Relaxed structures from a DFT study of Mo(NtBu)2(NMe2)2 adsorbed on Si(100)-(2×1), with one Cl on each dimer atom

They can include metastable forms and reference structures, such as a clean host or a free molecule. Learned potentials proposed many of the starting structures, and made any amorphous part.

A slab (C12Cl16H62MoN4Si112), relaxed in r2SCAN+rVV10 with the first 64 atoms held:
207
Lattice="15.3747 0 0 0 15.3747 0 0 0 35" pbc="T T F"
H 1.139 0 5.004
H 2.705 0 5.004
H 4.983 0 5.004
H 6.548 0 5.004
H 8.826 0 5.004
H 10.392 0 5.004
H 12.67 0 5.004
H 14.236 0 5.004
H 1.137 3.844 5
H 2.707 3.844 5
H 4.981 3.844 5
H 6.55 3.844 5
H 8.824 3.844 5
H 10.394 3.844 5
H 12.668 3.844 5
H 14.238 3.844 5
H 1.139 7.687 5.004
H 2.705 7.687 5.004
H 4.983 7.687 5.004
H 6.548 7.687 5.004
H 8.826 7.687 5.004
H 10.392 7.687 5.004
H 12.67 7.687 5.004
H 14.236 7.687 5.004
H 1.137 11.531 5
H 2.707 11.531 5
H 4.981 11.531 5
H 6.55 11.531 5
H 8.824 11.531 5
H 10.394 11.531 5
H 12.668 11.531 5
H 14.238 11.531 5
Si 0 0 5.927
Si 3.844 0 5.927
Si 7.687 0 5.927
Si 11.531 0 5.927
Si 0 3.844 5.927
Si 3.844 3.844 5.927
Si 7.687 3.844 5.927
Si 11.531 3.844 5.927
Si 0 7.687 5.927
Si 3.844 7.687 5.927
Si 7.687 7.687 5.927
Si 11.531 7.687 5.927
Si 0 11.531 5.927
Si 3.844 11.531 5.927
Si 7.687 11.531 5.927
Si 11.531 11.531 5.927
Si 0 1.922 7.286
Si 3.844 1.922 7.286
Si 7.687 1.922 7.286
Si 11.531 1.922 7.286
Si 0 5.766 7.286
Si 3.844 5.766 7.286
Si 7.687 5.766 7.286
Si 11.531 5.766 7.286
Si 0 9.609 7.286
Si 3.844 9.609 7.286
Si 7.687 9.609 7.286
Si 11.531 9.609 7.286
Si 0 13.453 7.286
Si 3.844 13.453 7.286
Si 7.687 13.453 7.286
Si 11.531 13.453 7.286
Si 1.922 1.953 8.644
Si 5.765 1.953 8.644
Si 9.609 1.952 8.643
Si 13.453 1.953 8.643
Si 1.922 5.736 8.644
Si 5.765 5.735 8.643
Si 9.61 5.736 8.642
Si 13.453 5.736 8.643
Si 1.922 9.641 8.644
Si 5.765 9.64 8.644
Si 9.609 9.64 8.644
Si 13.453 9.641 8.643
Si 1.922 13.423 8.645
Si 5.765 13.422 8.643
Si 9.609 13.421 8.643
Si 13.453 13.422 8.642
Si 1.924 0.001 9.926
Si 5.765 0 9.923
Si 9.61 -0.001 9.922
Si 13.455 0 9.922
Si 1.921 7.688 9.924
Si 5.765 7.688 9.923
Si 9.609 7.687 9.923
Si 13.453 7.689 9.923
Si 1.923 3.844 10.078
Si 5.765 3.844 10.078
Si 9.61 3.845 10.076
Si 13.454 3.845 10.077
Si 1.923 11.532 10.08
Si 5.766 11.532 10.078
Si 9.609 11.531 10.079
Si 13.454 11.532 10.078
Si 0.001 0.001 11.247
Si 3.846 0.002 11.25
Si -0.001 7.69 11.246
Si 3.844 7.688 11.246
Si 7.687 7.686 11.244
Si 11.531 7.689 11.246
Si 7.688 15.372 11.243
Si 11.534 15.373 11.243
Si 0.001 3.845 11.475
Si 3.844 3.844 11.476
Si 7.688 3.846 11.472
Si 11.532 3.846 11.472
Si 0 11.532 11.476
Si 3.846 11.533 11.478
Si 7.686 11.532 11.476
Si 11.532 11.531 11.475
Si 0.002 1.831 12.728
Si 3.846 1.832 12.732
Si 7.69 1.83 12.718
Si 11.535 1.83 12.719
Si 3.844 5.859 12.728
Si 7.687 5.858 12.726
Si 11.531 5.859 12.726
Si 15.373 5.86 12.725
Si 0.001 9.519 12.729
Si 3.847 9.516 12.727
Si 7.688 9.515 12.724
Si 11.532 9.518 12.728
Si 0.001 13.547 12.727
Si 3.848 13.548 12.731
Si 7.687 13.547 12.73
Si 11.533 13.546 12.726
Si 1.923 1.208 13.942
Si 5.774 1.219 13.942
Si 9.613 1.211 13.926
Si 13.453 1.211 13.939
Si 1.919 6.482 13.936
Si 5.766 6.47 13.944
Si 9.609 6.481 13.937
Si 13.452 6.478 13.941
Si 1.925 8.9 13.94
Si 5.769 8.892 13.939
Si 9.609 8.899 13.939
Si 13.453 8.897 13.942
Si 1.923 14.165 13.941
Si 5.768 14.173 13.947
Si 9.611 14.168 13.938
Si 13.454 14.167 13.941
Cl 1.923 1.903 15.881
Cl 5.798 1.941 15.873
Cl 9.615 1.923 15.855
Cl 13.45 1.917 15.874
Cl 5.759 5.739 15.87
Cl 1.904 5.793 15.875
Cl 9.604 5.79 15.874
Cl 13.449 5.772 15.875
Cl 1.935 9.591 15.88
Cl 5.781 9.61 15.868
Cl 9.603 9.592 15.878
Cl 13.454 9.599 15.877
Cl 1.923 13.463 15.877
Cl 5.767 13.481 15.886
Cl 9.61 13.477 15.877
Cl 13.454 13.464 15.876
H 3.668 3.833 17.367
H 8.226 3.84 17.792
H 7.325 7.097 17.944
H 4.793 7.585 18.037
H 4.313 1.654 18.334
H 9.936 3.762 18.268
C 3.446 4.167 18.392
H 3.581 5.246 18.438
H 7.898 1.431 18.511
H 2.386 3.939 18.583
C 8.924 3.979 18.621
H 7.582 8.665 18.729
H 8.874 5.022 18.933
C 7.408 7.601 18.908
H 5.087 9.104 18.9
H 9.598 1.32 19.003
C 4.933 8.029 19.024
C 8.594 1.593 19.336
C 4.138 2.068 19.337
N 4.3 3.507 19.352
H 8.272 7.196 19.437
H 3.118 1.788 19.637
H 4.024 7.872 19.609
C 6.135 7.396 19.736
C 8.549 3.06 19.785
N 5.857 5.997 19.909
H 4.835 1.593 20.028
H 8.309 0.938 20.161
N 7.212 3.362 20.223
Mo 5.747 4.319 20.412
H 10.536 3.044 20.661
C 9.511 3.281 20.958
H 6.521 9.099 21.029
C 6.306 8.032 21.122
H 9.47 4.321 21.287
H 7.128 7.553 21.657
H 5.395 7.908 21.709
H 9.239 2.641 21.799
H 3.731 5.594 22.043
N 5.313 4.24 22.327
H 6.812 2.922 22.945
C 4.257 5.083 22.851
C 6.031 3.546 23.374
H 3.522 4.487 23.408
H 4.656 5.846 23.535
H 5.351 2.908 23.955
H 6.492 4.255 24.077

A slab (C12Cl16H62MoN4Si112), relaxed in r2SCAN+rVV10 with the first 64 atoms held:
207
Lattice="15.3747 0 0 0 15.3747 0 0 0 35" pbc="T T F"
H 1.139 0 5.004
H 2.705 0 5.004
H 4.983 0 5.004
H 6.548 0 5.004
H 8.826 0 5.004
H 10.392 0 5.004
H 12.67 0 5.004
H 14.236 0 5.004
H 1.137 3.844 5
H 2.707 3.844 5
H 4.981 3.844 5
H 6.55 3.844 5
H 8.824 3.844 5
H 10.394 3.844 5
H 12.668 3.844 5
H 14.238 3.844 5
H 1.139 7.687 5.004
H 2.705 7.687 5.004
H 4.983 7.687 5.004
H 6.548 7.687 5.004
H 8.826 7.687 5.004
H 10.392 7.687 5.004
H 12.67 7.687 5.004
H 14.236 7.687 5.004
H 1.137 11.531 5
H 2.707 11.531 5
H 4.981 11.531 5
H 6.55 11.531 5
H 8.824 11.531 5
H 10.394 11.531 5
H 12.668 11.531 5
H 14.238 11.531 5
Si 0 0 5.927
Si 3.844 0 5.927
Si 7.687 0 5.927
Si 11.531 0 5.927
Si 0 3.844 5.927
Si 3.844 3.844 5.927
Si 7.687 3.844 5.927
Si 11.531 3.844 5.927
Si 0 7.687 5.927
Si 3.844 7.687 5.927
Si 7.687 7.687 5.927
Si 11.531 7.687 5.927
Si 0 11.531 5.927
Si 3.844 11.531 5.927
Si 7.687 11.531 5.927
Si 11.531 11.531 5.927
Si 0 1.922 7.286
Si 3.844 1.922 7.286
Si 7.687 1.922 7.286
Si 11.531 1.922 7.286
Si 0 5.766 7.286
Si 3.844 5.766 7.286
Si 7.687 5.766 7.286
Si 11.531 5.766 7.286
Si 0 9.609 7.286
Si 3.844 9.609 7.286
Si 7.687 9.609 7.286
Si 11.531 9.609 7.286
Si 0 13.453 7.286
Si 3.844 13.453 7.286
Si 7.687 13.453 7.286
Si 11.531 13.453 7.286
Si 1.922 1.952 8.643
Si 5.766 1.953 8.643
Si 9.609 1.954 8.643
Si 13.453 1.952 8.643
Si 1.922 5.735 8.643
Si 5.766 5.736 8.643
Si 9.609 5.735 8.644
Si 13.453 5.735 8.643
Si 1.922 9.64 8.643
Si 5.766 9.641 8.644
Si 9.608 9.64 8.643
Si 13.453 9.641 8.643
Si 1.922 13.421 8.643
Si 5.766 13.423 8.644
Si 9.609 13.423 8.644
Si 13.453 13.422 8.643
Si 1.923 -0.001 9.922
Si 5.766 0.001 9.924
Si 9.608 0.002 9.923
Si 13.453 -0.001 9.922
Si 1.922 7.688 9.923
Si 5.768 7.689 9.923
Si 9.609 7.688 9.924
Si 13.452 7.688 9.922
Si 1.922 3.843 10.077
Si 5.766 3.844 10.078
Si 9.609 3.844 10.079
Si 13.453 3.844 10.076
Si 1.923 11.53 10.078
Si 5.766 11.532 10.08
Si 9.608 11.531 10.078
Si 13.452 11.531 10.079
Si 3.844 0.003 11.246
Si 7.687 0 11.247
Si 11.531 0.003 11.243
Si -0.002 7.688 11.244
Si 3.845 7.69 11.243
Si 7.688 7.687 11.248
Si 11.53 7.689 11.245
Si 0.001 15.372 11.243
Si -0.001 3.841 11.473
Si 3.844 3.843 11.474
Si 7.687 3.846 11.476
Si 11.533 3.843 11.475
Si 0.001 11.529 11.474
Si 3.844 11.532 11.476
Si 7.688 11.532 11.478
Si 11.529 11.53 11.475
Si 0 1.825 12.722
Si 3.842 1.83 12.73
Si 7.685 1.831 12.725
Si 11.537 1.83 12.728
Si 3.846 5.859 12.719
Si 7.688 5.858 12.731
Si 11.53 5.859 12.724
Si 15.372 5.857 12.721
Si -0.001 9.516 12.727
Si 3.844 9.517 12.727
Si 7.688 9.516 12.729
Si 11.531 9.517 12.729
Si 0.003 13.543 12.725
Si 3.844 13.548 12.725
Si 7.689 13.548 12.731
Si 11.527 13.548 12.72
Si 1.918 1.212 13.942
Si 5.765 1.211 13.942
Si 9.611 1.218 13.934
Si 13.459 1.2 13.942
Si 1.922 6.477 13.925
Si 5.763 6.477 13.941
Si 9.612 6.476 13.944
Si 13.452 6.475 13.937
Si 1.921 8.894 13.937
Si 5.765 8.896 13.941
Si 9.61 8.896 13.942
Si 13.453 8.894 13.941
Si 1.924 14.165 13.94
Si 5.765 14.167 13.941
Si 9.611 14.174 13.943
Si 13.45 14.155 13.931
Cl 1.9 1.93 15.874
Cl 5.76 1.912 15.879
Cl 9.621 1.94 15.862
Cl 13.496 1.886 15.883
Cl 1.928 5.768 15.855
Cl 5.755 5.772 15.876
Cl 9.625 5.771 15.878
Cl 13.447 5.769 15.87
Cl 1.92 9.583 15.878
Cl 5.764 9.599 15.877
Cl 9.61 9.604 15.876
Cl 13.456 9.585 15.881
Cl 1.938 13.444 15.87
Cl 13.425 13.413 15.851
Cl 5.765 13.465 15.877
Cl 9.615 13.489 15.885
H 0.008 15.201 17.392
H 12.143 3.497 17.668
H 15.26 4.649 17.976
H 11.579 1.041 18.122
H 2.333 3.965 18.27
H 2.187 0.412 18.375
C 15.014 15.037 18.415
H 13.942 15.225 18.426
H 10.661 3.979 18.506
H 0.306 6.296 18.486
C 11.72 3.746 18.641
H 15.187 13.976 18.652
C 15.37 5.309 18.839
H 2.754 5.598 18.825
H 10.1 1.537 18.961
H 12.225 4.638 19.016
C 11.166 1.337 19.088
C 2.394 4.616 19.144
H 14.398 5.398 19.326
C 1.749 0.292 19.376
N 0.319 0.522 19.355
C 11.888 2.582 19.622
H 1.975 14.646 19.716
H 11.285 0.505 19.785
N 13.276 2.245 19.794
H 3.118 4.187 19.839
C 1.02 4.73 19.816
H 2.243 0.991 20.052
N 0.61 3.416 20.232
Mo 14.92 2.02 20.369
H 1.442 6.626 20.783
H 10.252 3.228 20.896
C 11.31 2.971 20.988
C 1.121 5.619 21.061
H 11.846 3.832 21.391
H 0.151 5.685 21.557
H 11.41 2.142 21.691
H 1.844 5.207 21.767
H 13.484 0.059 21.914
N 14.88 1.585 22.285
C 13.977 0.554 22.753
H 0.845 3.027 22.981
H 14.519 15.162 23.324
H 13.199 0.971 23.409
C 0.172 2.268 23.371
H 0.754 1.56 23.977
H 14.821 2.751 24.042

A slab (C12Cl16H62MoN4Si112), relaxed in r2SCAN+rVV10 with the first 64 atoms held:
207
Lattice="15.3747 0 0 0 15.3747 0 0 0 35" pbc="T T F"
H 1.139 0 5.004
H 2.705 0 5.004
H 4.983 0 5.004
H 6.548 0 5.004
H 8.826 0 5.004
H 10.392 0 5.004
H 12.67 0 5.004
H 14.236 0 5.004
H 1.137 3.844 5
H 2.707 3.844 5
H 4.981 3.844 5
H 6.55 3.844 5
H 8.824 3.844 5
H 10.394 3.844 5
H 12.668 3.844 5
H 14.238 3.844 5
H 1.139 7.687 5.004
H 2.705 7.687 5.004
H 4.983 7.687 5.004
H 6.548 7.687 5.004
H 8.826 7.687 5.004
H 10.392 7.687 5.004
H 12.67 7.687 5.004
H 14.236 7.687 5.004
H 1.137 11.531 5
H 2.707 11.531 5
H 4.981 11.531 5
H 6.55 11.531 5
H 8.824 11.531 5
H 10.394 11.531 5
H 12.668 11.531 5
H 14.238 11.531 5
Si 0 0 5.927
Si 3.844 0 5.927
Si 7.687 0 5.927
Si 11.531 0 5.927
Si 0 3.844 5.927
Si 3.844 3.844 5.927
Si 7.687 3.844 5.927
Si 11.531 3.844 5.927
Si 0 7.687 5.927
Si 3.844 7.687 5.927
Si 7.687 7.687 5.927
Si 11.531 7.687 5.927
Si 0 11.531 5.927
Si 3.844 11.531 5.927
Si 7.687 11.531 5.927
Si 11.531 11.531 5.927
Si 0 1.922 7.286
Si 3.844 1.922 7.286
Si 7.687 1.922 7.286
Si 11.531 1.922 7.286
Si 0 5.766 7.286
Si 3.844 5.766 7.286
Si 7.687 5.766 7.286
Si 11.531 5.766 7.286
Si 0 9.609 7.286
Si 3.844 9.609 7.286
Si 7.687 9.609 7.286
Si 11.531 9.609 7.286
Si 0 13.453 7.286
Si 3.844 13.453 7.286
Si 7.687 13.453 7.286
Si 11.531 13.453 7.286
Si 1.922 1.952 8.644
Si 5.765 1.953 8.644
Si 9.609 1.954 8.642
Si 13.454 1.952 8.645
Si 1.921 5.734 8.643
Si 5.766 5.735 8.643
Si 9.61 5.735 8.643
Si 13.453 5.735 8.644
Si 1.922 9.64 8.643
Si 5.765 9.64 8.644
Si 9.609 9.639 8.642
Si 13.454 9.64 8.644
Si 1.922 13.422 8.643
Si 5.766 13.423 8.643
Si 9.609 13.423 8.643
Si 13.453 13.422 8.643
Si 1.922 -0.001 9.924
Si 5.765 0 9.924
Si 9.608 0.003 9.92
Si 13.454 -0.001 9.925
Si 1.921 7.686 9.922
Si 5.767 7.686 9.923
Si 9.611 7.687 9.923
Si 13.454 7.687 9.924
Si 1.921 3.843 10.078
Si 5.766 3.844 10.079
Si 9.611 3.844 10.078
Si 13.453 3.845 10.079
Si 1.922 11.531 10.078
Si 5.765 11.533 10.078
Si 9.609 11.53 10.076
Si 13.454 11.532 10.079
Si 3.843 -0.002 11.248
Si 7.688 0.001 11.244
Si 11.529 0.004 11.242
Si 0.001 7.686 11.246
Si 3.843 7.685 11.242
Si 7.689 7.686 11.244
Si 11.533 7.689 11.248
Si 0.001 15.371 11.25
Si 0 3.845 11.477
Si 3.843 3.844 11.475
Si 7.689 3.843 11.474
Si 11.532 3.844 11.477
Si 0.002 11.533 11.477
Si 3.844 11.534 11.475
Si 7.688 11.531 11.473
Si 11.53 11.529 11.473
Si 3.844 1.83 12.725
Si 7.688 1.829 12.727
Si 11.532 1.829 12.729
Si 15.373 1.828 12.726
Si 0.002 5.859 12.731
Si 3.842 5.858 12.727
Si 7.69 5.857 12.726
Si 11.532 5.859 12.729
Si 0.002 9.517 12.725
Si 3.846 9.516 12.718
Si 7.69 9.516 12.723
Si 11.533 9.518 12.731
Si 0.006 13.544 12.736
Si 3.842 13.547 12.733
Si 7.689 13.546 12.723
Si 11.526 13.546 12.716
Si 1.921 1.216 13.938
Si 5.766 1.21 13.938
Si 9.609 1.208 13.941
Si 13.453 1.202 13.942
Si 1.924 6.485 13.946
Si 5.766 6.475 13.935
Si 9.61 6.478 13.941
Si 13.454 6.479 13.943
Si 1.926 8.904 13.935
Si 5.767 8.891 13.927
Si 9.609 8.898 13.941
Si 13.457 8.898 13.944
Si 5.769 14.167 13.937
Si 9.609 14.164 13.939
Si 13.446 14.159 13.928
Si 1.926 14.171 13.958
Cl 1.918 1.945 15.864
Cl 5.764 1.906 15.876
Cl 9.609 1.909 15.877
Cl 13.458 1.886 15.885
Cl 1.927 5.798 15.886
Cl 5.765 5.782 15.875
Cl 9.609 5.775 15.877
Cl 13.454 5.771 15.877
Cl 1.929 9.638 15.86
Cl 5.757 9.587 15.862
Cl 9.606 9.601 15.877
Cl 13.47 9.601 15.881
Cl 13.419 13.435 15.855
Cl 1.948 13.5 15.906
Cl 5.78 13.463 15.871
Cl 9.608 13.459 15.873
H 0.114 11.743 17.395
H 4.295 11.535 17.724
H 15.172 14.157 18.036
H 4.113 14.806 18.238
H 2.627 0.383 18.329
H 5.937 11.179 18.301
H 3.481 9.248 18.423
H 4.2 1.178 18.54
C 0.087 11.488 18.464
H 0.735 10.628 18.631
C 4.956 11.562 18.593
C 3.63 0.268 18.745
H 14.428 11.193 18.7
H 5.065 12.602 18.906
H 5.102 8.829 19
C 15.069 13.785 19.065
H 14.005 13.565 19.233
C 4.15 9.285 19.284
N 0.508 12.606 19.28
C 4.362 10.735 19.735
H 15.361 14.585 19.745
H 3.709 8.698 20.09
N 3.087 11.291 20.111
C 3.549 0.01 20.253
H 5.442 14.332 20.338
H 1.87 1.351 20.548
Mo 2.019 12.621 20.545
N 2.745 14.214 20.476
H 5.564 0.69 20.689
H 6.264 10.341 20.707
H 3.452 2.112 20.793
C 4.951 15.172 20.832
C 2.874 1.199 20.949
C 5.292 10.776 20.953
H 5.439 11.807 21.277
H 4.857 10.214 21.781
H 4.891 14.955 21.9
H 2.795 1.016 22.022
H 1.648 10.241 22.309
N 1.438 12.324 22.402
H 1.193 14.355 22.854
C 1.333 11.013 23.009
H 0.3 10.8 23.316
C 1.076 13.38 23.323
H 0.033 13.279 23.654
H 1.964 10.947 23.908
H 1.709 13.35 24.223

The free adsorbate (C12H30MoN4), relaxed in r2SCAN+rVV10:
47
C12H30MoN4
Mo -0.645 -0.375 0.218
C 1.071 2.621 -1.308
C -0.181 2.68 -0.429
C -1.313 3.39 -1.181
C 0.128 3.422 0.877
N -0.621 1.351 -0.103
H 0.862 2.068 -2.225
H 1.879 2.113 -0.778
H 1.406 3.627 -1.573
H -2.213 3.424 -0.565
H -1.024 4.412 -1.433
H -1.546 2.856 -2.104
H 0.915 2.903 1.426
H -0.76 3.466 1.508
H 0.459 4.442 0.668
C 3.139 -0.729 0.581
C 2.233 -1.527 -0.363
C 2.512 -1.139 -1.819
C 2.471 -3.029 -0.169
N 0.858 -1.242 -0.051
H 2.965 0.34 0.455
H 2.926 -0.99 1.619
H 4.191 -0.94 0.376
H 1.848 -1.687 -2.488
H 2.342 -0.072 -1.964
H 3.546 -1.37 -2.085
H 2.258 -3.317 0.862
H 3.508 -3.286 -0.394
H 1.819 -3.604 -0.828
C -0.643 -1.7 2.948
N -1.088 -0.596 2.124
C -1.908 0.337 2.867
H -1.495 -2.284 3.326
H 0.002 -2.366 2.379
H -0.085 -1.334 3.823
H -2.819 -0.148 3.246
H -2.205 1.174 2.236
H -1.362 0.734 3.735
C -3.139 -0.438 -1.503
N -2.005 -1.162 -0.969
C -1.986 -2.542 -1.405
H -3.109 0.605 -1.194
H -4.088 -0.874 -1.157
H -3.145 -0.476 -2.603
H -1.105 -3.053 -1.023
H -1.977 -2.605 -2.503
H -2.877 -3.082 -1.054
